Relaxed surfaces of Zr3B4Cd2 (R3m)

Miller indices refer to the conventional cell with roughly a = 3.2 Å, c = 43.6 Å. A slab's termination, or an adsorbate's site, needn't be the most stable one. Unless it was free, the lattice is the bulk crystal's, which may come from another functional.

A (0001) slab (4 B, 2 Cd and 3 Zr atoms), relaxed in r2SCAN:
9
Lattice="3.1903 0 0 -1.5952 2.7629 0 0 0 27.0404" pbc="T T F"
Cd 0 0 7.481
Zr 0 1.842 10.049
B 0 0 11.747
B 1.595 0.921 11.744
Zr 0 1.842 13.525
B 0 0 15.302
B 1.595 0.921 15.306
Zr 0 1.842 17.001
Cd 0 0 19.568
